Relaxed structures from a DFT study of these cases, among others:
- the reaction ZrCl2* + F* + HCl(g) → ZrCl3* + HF(g) at a top Zr atom (originally bonded to 6 F) on β-ZrF4(-111)
- the reaction ZrCl3* + F* → Zr vacancy + ZrFCl3(g) at a top Zr atom (originally bonded to 6 F) on β-ZrF4(-111)
- the reaction Zr* + 4 F* → Zr vacancy + ZrF4(g) at a top Zr atom (originally bonded to 6 F) on β-ZrF4(-111)
- the reaction Zr* + 4 F* + 3 HCl(g) → Zr vacancy + ZrFCl3(g) + 3 HF(g) at a top Zr atom (originally bonded to 6 F) on β-ZrF4(-111)
- the etch reaction ZrF4(s) + 3 HCl(g) → ZrFCl3(g) + 3 HF(g) of bulk ZrF4 (C2/c)
- the reaction ZrCl2* + F* + SiCl4(g) → ZrCl3* + SiFCl3(g) at a top Zr atom (originally bonded to 6 F) on β-ZrF4(-111)
- the reaction Zr* + 4 F* + 3 SiCl4(g) → Zr vacancy + ZrFCl3(g) + 3 SiFCl3(g) at a top Zr atom (originally bonded to 6 F) on β-ZrF4(-111)
- a top Zr atom (originally bonded to 6 F) carrying 2 Cl (the surface has 2 F fewer) on β-ZrF4(-111)

They can include metastable forms and reference structures, such as a clean host or a free molecule. Learned potentials proposed many of the starting structures, and made any amorphous part.

A slab (Cl3F105Zr27), relaxed in r2SCAN+rVV10 with the first 40 atoms held:
135
Lattice="12.5928 0 0 -5.6259 14.2797 0 0 0 30" pbc="T T F"
F 6.562 5.092 6
F 6.148 13.282 6.018
F -0.37 8.184 6.238
F 1.135 10.67 6.421
F 6.27 8.835 6.526
F -0.159 4.394 6.559
F 0.443 13.901 6.705
F 3.51 0.959 6.776
F 0.489 1.557 6.794
F 4.364 11.042 6.801
F -3.847 11.376 6.829
F 8.179 2.036 6.931
F 2.119 6.652 6.933
F -2.265 6.295 7.135
F 5.268 2.695 7.272
Zr 12.093 0.12 7.498
Zr 0.02 9.569 7.461
F -1.667 10.677 7.642
F 10.385 1.208 7.726
Zr 5.885 4.556 7.659
F 4.163 5.598 7.713
Zr 5.387 9.849 7.846
Zr 4.942 0.502 7.925
Zr -1.109 5.087 8.024
F 9.955 3.728 8.215
F 3.912 8.376 8.154
F -2.123 13.208 8.306
F -4.617 13.315 8.34
F 6.993 10.913 8.529
F 7.528 3.866 8.616
F 1.436 8.527 8.563
Zr -3.421 11.593 8.655
F 5.202 13.104 8.728
Zr 8.681 2.07 8.759
F 0.542 6.084 8.799
Zr 2.582 6.747 8.757
F -1.248 8.412 8.835
F 6.688 1.378 8.873
F 6.454 6.139 8.859
F 0.396 10.797 9.154
F 6.291 8.593 9.315
F -3.417 9.598 9.377
F 8.811 0.091 9.455
F -0.142 1.011 9.485
F 3.969 1.588 9.539
F -0.342 3.655 9.468
F 4.39 10.834 9.533
F 0.049 13.408 9.455
F 5.026 3.987 9.568
F 2.656 4.78 9.654
F -1.967 6.074 9.769
F 4.331 6.821 10.069
F 8.289 7.26 10.123
F 10.347 2.125 10.233
F -1.769 11.538 10.17
F 2.14 12.143 10.185
Zr -2.43 8.003 10.399
Zr 4.067 12.688 10.378
F 1.675 2.614 10.592
F -4.288 12.034 10.603
Zr 6.249 7.148 10.708
F 7.933 2.656 10.771
Zr 3.637 3.178 10.784
F 1.867 7.248 10.793
Zr 0.131 11.909 10.834
Zr -0.349 2.295 11.05
F -0.497 7.897 11.106
F 5.941 12.8 11.111
F 6.802 5.178 11.206
F 0.788 9.931 11.428
F 5.595 2.812 11.638
F 5.635 8.998 11.565
F -2.528 9.38 11.804
F -0.453 13.779 11.827
F 0.321 0.471 11.879
F -0.818 4.212 11.86
F 3.657 14.059 11.9
F 4.009 11.325 11.991
F 9.233 4.332 12.074
F 3.542 4.671 12.113
F -2.591 6.753 12.148
F 3.479 1.701 12.194
F 3.11 8.94 12.18
F -3.089 13.593 12.314
F 5.069 6.689 12.411
F 7.453 7.422 12.402
Zr 7.293 3.642 12.463
Zr 1.057 8.167 12.462
F -1.008 11.425 12.529
F 1.432 12.074 12.501
Zr 7.55 12.754 12.513
F 10.874 1.85 12.61
F 0.799 2.698 12.954
F -0.135 6.494 13.048
F 6.289 11.119 13.075
F -3.769 11.165 13.061
Zr 4.726 9.714 13.243
F 8.126 1.989 13.316
Zr -1.827 5.221 13.333
F 2.313 6.7 13.371
F -0.742 8.867 13.533
Zr -1.487 14.275 13.515
F 5.589 4.264 13.618
F 5.533 13.52 13.561
F 7.834 5.213 13.814
Zr 9.783 0.635 13.877
F 1.57 9.608 13.947
Zr 4.08 5.773 14.028
Zr -2.123 10.382 13.995
F 9.092 8.76 14.061
F 5.177 1.466 14.164
F 6.44 8.902 14.226
F 10.106 3.703 14.318
F 4.108 8.122 14.315
F -4.727 13.205 14.319
F 2.883 13.331 14.255
F 2.931 3.954 14.354
F 0.261 13.319 14.373
F 2.584 1.047 14.525
Zr 7.776 7.257 14.508
F 3.631 10.878 14.5
F -2.131 12.599 14.476
Zr 1.569 11.687 14.566
F 9.788 6.424 14.684
F 5.912 6.424 14.862
Zr 1.403 2.687 14.959
F -0.27 10.906 14.97
Cl 0.026 4.784 15.219
Cl 12.004 1.353 15.433
F 9.178 1.122 15.592
F 3.544 5.938 15.819
F -2.634 10.341 15.803
F 7.88 7.53 16.356
F 1.892 11.86 16.405
Cl 2.127 2.744 17.173

A slab (Cl3F105Zr27), relaxed in r2SCAN+rVV10 with the first 40 atoms held:
135
Lattice="12.5928 0 0 -5.6259 14.2797 0 0 0 30" pbc="T T F"
F 6.562 5.092 6
F 6.148 13.282 6.018
F -0.37 8.184 6.238
F 1.135 10.67 6.421
F 6.27 8.835 6.526
F -0.159 4.394 6.559
F 0.443 13.901 6.705
F 3.51 0.959 6.776
F 0.489 1.557 6.794
F 4.364 11.042 6.801
F -3.847 11.376 6.829
F 8.179 2.036 6.931
F 2.119 6.652 6.933
F -2.265 6.295 7.135
F 5.268 2.695 7.272
Zr 12.093 0.12 7.498
Zr 0.02 9.569 7.461
F -1.667 10.677 7.642
F 10.385 1.208 7.726
Zr 5.885 4.556 7.659
F 4.163 5.598 7.713
Zr 5.387 9.849 7.846
Zr 4.942 0.502 7.925
Zr -1.109 5.087 8.024
F 9.955 3.728 8.215
F 3.912 8.376 8.154
F -2.123 13.208 8.306
F -4.617 13.315 8.34
F 6.993 10.913 8.529
F 7.528 3.866 8.616
F 1.436 8.527 8.563
Zr -3.421 11.593 8.655
F 5.202 13.104 8.728
Zr 8.681 2.07 8.759
F 0.542 6.084 8.799
Zr 2.582 6.747 8.757
F -1.248 8.412 8.835
F 6.688 1.378 8.873
F 6.454 6.139 8.859
F 0.396 10.797 9.154
F 6.3 8.587 9.307
F -0.103 1.086 9.392
F -3.412 9.62 9.396
F 0.067 13.378 9.419
F 8.809 0.083 9.459
F -0.32 3.693 9.462
F 4.396 10.826 9.537
F 3.991 1.593 9.565
F 5.019 4 9.575
F 2.675 4.812 9.712
F -1.959 6.085 9.77
F 4.34 6.84 10.07
F 8.311 7.271 10.116
F 10.36 2.131 10.164
F -1.771 11.548 10.164
F 2.156 12.124 10.193
Zr -2.414 8.006 10.431
Zr 4.073 12.686 10.379
F 1.703 2.634 10.593
Zr 6.265 7.139 10.704
F -4.274 12.066 10.7
F 7.944 2.635 10.765
Zr 3.663 3.183 10.828
F 1.868 7.261 10.81
Zr 0.142 11.901 10.83
Zr -0.343 2.313 10.991
F -0.494 7.871 11.146
F 5.977 12.701 11.092
F 6.852 5.179 11.198
F 0.771 9.922 11.447
F 5.62 2.842 11.634
F 5.665 9.008 11.555
F 0.31 0.402 11.654
F -2.555 9.424 11.819
F -0.387 13.778 11.775
F -0.747 4.207 11.882
F 3.721 14.041 11.892
F 9.283 4.31 12.009
F 4.026 11.332 12.007
F 3.503 1.674 12.231
F 3.518 4.605 12.238
F -2.558 6.74 12.168
F 3.134 8.954 12.187
F 5.085 6.664 12.401
F 7.475 7.457 12.386
F -3.055 13.594 12.37
F 10.853 1.843 12.485
Zr 7.345 3.639 12.465
Zr 1.072 8.152 12.498
F -1.03 11.477 12.525
F 1.439 12.052 12.51
Zr -5.047 12.827 12.499
F 0.77 2.445 12.885
F 6.337 11.174 13.102
F -0.125 6.508 13.175
Zr 4.772 9.729 13.225
F 8.169 1.948 13.293
F -3.824 11.335 13.31
Zr -1.824 5.152 13.366
F 2.358 6.711 13.394
F -0.724 8.916 13.528
F 5.605 13.504 13.514
Zr -1.353 14.269 13.51
F 5.698 4.3 13.608
F 7.925 5.272 13.749
Zr 9.846 0.676 13.885
F 5.423 1.447 13.974
F 1.619 9.595 13.971
Zr -2.075 10.432 14.035
Zr 4.134 5.817 14.084
F -3.451 8.814 14.072
F -4.747 14.087 14.148
F 6.499 8.933 14.205
F 2.971 13.324 14.244
F 9.93 3.655 14.276
F 4.175 8.154 14.293
F 0.347 13.317 14.391
Zr 7.851 7.285 14.485
F 3.694 10.876 14.523
F -2.054 12.605 14.52
Zr 1.657 11.681 14.572
F 9.857 6.432 14.702
F 2.904 0.884 14.765
F 11.641 1.418 14.8
Zr 1.055 1.879 14.857
Cl 3.047 3.604 14.915
F 5.992 6.447 14.853
F -0.202 10.922 14.956
Cl -0.053 4.327 15.068
F 9.261 1.09 15.621
F 3.623 6.203 15.848
F -2.539 10.341 15.853
F 7.933 7.562 16.334
F 1.938 11.867 16.416
Cl 1.009 1.645 17.17

A slab (Cl3F105Zr27), relaxed in r2SCAN+rVV10 with the first 40 atoms held:
135
Lattice="12.5928 0 0 -5.6259 14.2797 0 0 0 30" pbc="T T F"
F 6.562 5.092 6
F 6.148 13.282 6.018
F -0.37 8.184 6.238
F 1.135 10.67 6.421
F 6.27 8.835 6.526
F -0.159 4.394 6.559
F 0.443 13.901 6.705
F 3.51 0.959 6.776
F 0.489 1.557 6.794
F 4.364 11.042 6.801
F -3.847 11.376 6.829
F 8.179 2.036 6.931
F 2.119 6.652 6.933
F -2.265 6.295 7.135
F 5.268 2.695 7.272
Zr 12.093 0.12 7.498
Zr 0.02 9.569 7.461
F -1.667 10.677 7.642
F 10.385 1.208 7.726
Zr 5.885 4.556 7.659
F 4.163 5.598 7.713
Zr 5.387 9.849 7.846
Zr 4.942 0.502 7.925
Zr -1.109 5.087 8.024
F 9.955 3.728 8.215
F 3.912 8.376 8.154
F -2.123 13.208 8.306
F -4.617 13.315 8.34
F 6.993 10.913 8.529
F 7.528 3.866 8.616
F 1.436 8.527 8.563
Zr -3.421 11.593 8.655
F 5.202 13.104 8.728
Zr 8.681 2.07 8.759
F 0.542 6.084 8.799
Zr 2.582 6.747 8.757
F -1.248 8.412 8.835
F 6.688 1.378 8.873
F 6.454 6.139 8.859
F 0.396 10.797 9.154
F 6.295 8.59 9.316
F 8.802 0.085 9.439
F -3.411 9.598 9.38
F 0.054 13.404 9.447
F -0.118 1.016 9.468
F -0.323 3.665 9.461
F 4.391 10.831 9.531
F 3.981 1.611 9.55
F 5.024 4.002 9.59
F 2.674 4.805 9.724
F -1.966 6.072 9.771
F 4.333 6.83 10.064
F 8.297 7.264 10.126
F 10.357 2.132 10.17
F -1.766 11.544 10.171
F 2.142 12.131 10.176
Zr -2.422 8.002 10.404
Zr 4.062 12.695 10.37
F 1.691 2.618 10.603
F -4.286 12.009 10.599
Zr 6.253 7.138 10.704
F 7.937 2.63 10.781
Zr 3.652 3.184 10.828
F 1.868 7.258 10.801
Zr 0.135 11.91 10.832
Zr -0.346 2.3 11.023
F -0.497 7.847 11.133
F 5.949 12.759 11.09
F 6.837 5.176 11.196
F 0.758 9.921 11.434
F 5.619 8.98 11.561
F 5.604 2.82 11.664
F -2.499 9.393 11.797
F -0.445 13.781 11.815
F 0.289 0.442 11.853
F -0.785 4.221 11.869
F 3.671 14.051 11.881
F 9.262 4.325 12.025
F 4.01 11.331 11.987
F 3.487 1.659 12.195
F -2.599 6.753 12.161
F 3.102 8.959 12.178
F 3.475 4.567 12.289
F -3.098 13.562 12.292
F 5.056 6.639 12.393
F 7.441 7.433 12.399
F 10.812 1.869 12.499
Zr 7.328 3.645 12.468
Zr 1.06 8.166 12.481
F -1.006 11.453 12.536
F 1.446 12.073 12.493
Zr 7.548 12.74 12.489
F 0.761 2.606 12.926
F -0.142 6.485 13.143
F 6.311 11.109 13.052
F -3.767 11.169 13.086
Zr 4.736 9.745 13.223
Zr -1.844 5.204 13.332
F 8.134 1.989 13.362
F 2.33 6.71 13.383
F -0.725 8.881 13.537
F 5.502 13.476 13.539
Zr -1.496 14.252 13.503
F 5.689 4.305 13.607
F 7.92 5.259 13.786
Zr 9.849 0.662 13.877
F 9.129 8.768 14.04
F 1.587 9.625 13.951
Zr -2.099 10.398 14.005
Zr 4.114 5.843 14.087
F 5.136 1.431 14.2
F 6.47 8.917 14.22
F 10.045 3.667 14.278
F 4.15 8.151 14.275
F -4.788 13.25 14.302
F 2.87 13.403 14.268
F 0.256 13.314 14.358
F 2.471 0.881 14.492
Zr 7.821 7.284 14.5
F 3.649 10.915 14.492
F -2.144 12.585 14.49
Zr 1.593 11.716 14.563
F 11.821 1.367 14.718
F 9.847 6.437 14.708
F 5.957 6.438 14.875
Zr 1.016 2.261 14.968
Cl 3.172 3.608 15.041
F -0.246 10.921 14.971
Cl -0.031 4.538 15.214
F 9.439 1.104 15.656
F 3.539 6.267 15.826
F -2.605 10.32 15.814
F 7.917 7.551 16.349
F 1.908 11.885 16.404
Cl 1.043 1.744 17.236

A slab (Cl3F105Zr27), relaxed in r2SCAN+rVV10 with the first 40 atoms held:
135
Lattice="12.5928 0 0 -5.6259 14.2797 0 0 0 30" pbc="T T F"
F 6.562 5.092 6
F 6.148 13.282 6.018
F -0.37 8.184 6.238
F 1.135 10.67 6.421
F 6.27 8.835 6.526
F -0.159 4.394 6.559
F 0.443 13.901 6.705
F 3.51 0.959 6.776
F 0.489 1.557 6.794
F 4.364 11.042 6.801
F -3.847 11.376 6.829
F 8.179 2.036 6.931
F 2.119 6.652 6.933
F -2.265 6.295 7.135
F 5.268 2.695 7.272
Zr 12.093 0.12 7.498
Zr 0.02 9.569 7.461
F -1.667 10.677 7.642
F 10.385 1.208 7.726
Zr 5.885 4.556 7.659
F 4.163 5.598 7.713
Zr 5.387 9.849 7.846
Zr 4.942 0.502 7.925
Zr -1.109 5.087 8.024
F 9.955 3.728 8.215
F 3.912 8.376 8.154
F -2.123 13.208 8.306
F -4.617 13.315 8.34
F 6.993 10.913 8.529
F 7.528 3.866 8.616
F 1.436 8.527 8.563
Zr -3.421 11.593 8.655
F 5.202 13.104 8.728
Zr 8.681 2.07 8.759
F 0.542 6.084 8.799
Zr 2.582 6.747 8.757
F -1.248 8.412 8.835
F 6.688 1.378 8.873
F 6.454 6.139 8.859
F 0.396 10.797 9.154
F 6.224 8.551 9.365
F -3.407 9.603 9.415
F 0.086 13.386 9.394
F 8.821 0.105 9.475
F -0.245 1.051 9.506
F 3.878 1.545 9.531
F -0.371 3.734 9.543
F 4.873 3.998 9.46
F 4.428 10.844 9.563
F 2.553 4.783 9.665
F -1.985 6.096 9.759
F 4.329 6.774 10.066
F -1.747 11.552 10.158
F 2.177 12.144 10.173
F 10.288 2.191 10.271
F 8.277 7.269 10.259
Zr -2.406 7.999 10.437
Zr 4.099 12.717 10.382
F 1.605 2.549 10.538
F -4.238 12.095 10.617
Zr 3.513 3.191 10.71
F 7.9 2.541 10.792
Zr 6.253 7.046 10.764
F 1.897 7.272 10.788
Zr 0.172 11.914 10.802
Zr -0.416 2.371 11.097
F -0.472 8.019 11.082
F 5.978 12.848 11.095
F 5.443 2.681 11.303
F 6.589 5.04 11.261
F 0.897 9.98 11.42
F 5.73 8.948 11.655
F -0.381 13.805 11.734
F 0.364 0.513 11.877
F -2.541 9.386 11.853
F 3.736 14.038 11.926
F -1.089 4.189 11.966
F 4.004 11.365 12.012
F 3.58 4.614 12.109
F -2.517 6.73 12.187
F 3.172 8.958 12.175
F 3.427 1.79 12.319
F -2.96 13.687 12.297
F 4.99 6.696 12.405
Zr 7.001 3.211 12.478
Zr 1.1 8.197 12.452
F -0.952 11.422 12.474
F 1.448 12.143 12.508
Zr -4.988 12.825 12.493
F 7.388 7.303 12.577
F 10.909 1.813 12.664
F 8.557 4.355 12.696
F 0.83 2.754 12.909
F 0.043 6.479 12.86
F 6.342 11.175 12.96
F -3.726 11.211 13.075
Zr 4.747 9.801 13.208
F 8.273 1.82 13.331
Zr 4.274 0.098 13.418
F 2.383 6.778 13.444
F 5.763 1.606 13.485
F -0.652 8.914 13.499
Zr -1.741 5.418 13.635
F 5.633 13.496 13.592
F 5.636 4.264 13.657
Zr 9.874 0.607 13.947
F 1.641 9.673 13.948
Zr -2.053 10.433 13.953
Zr 4.117 5.84 14.054
F -3.311 8.715 14.135
F 4.247 8.167 14.305
F 6.457 9.187 14.339
F -1.997 12.686 14.33
F -4.59 13.324 14.274
F 2.947 13.329 14.282
F 2.891 4.153 14.391
F 0.325 13.466 14.36
F 10.319 3.768 14.479
F 0.107 4.61 14.519
F 8.893 5.992 14.514
F 3.679 10.922 14.538
Zr 1.62 11.727 14.557
Zr 7.703 7.577 14.678
F 6.054 6.392 14.812
F -0.234 10.979 14.94
Zr 1.23 3.036 14.961
F -1.366 6.657 15.029
Cl 3.102 1.256 15.328
Cl -0.469 1.376 15.448
F 9.315 1.06 15.689
F -2.662 10.525 15.732
F 3.733 6.052 15.88
F 1.875 11.925 16.404
F 7.807 7.864 16.529
Cl 1.434 3.709 17.18
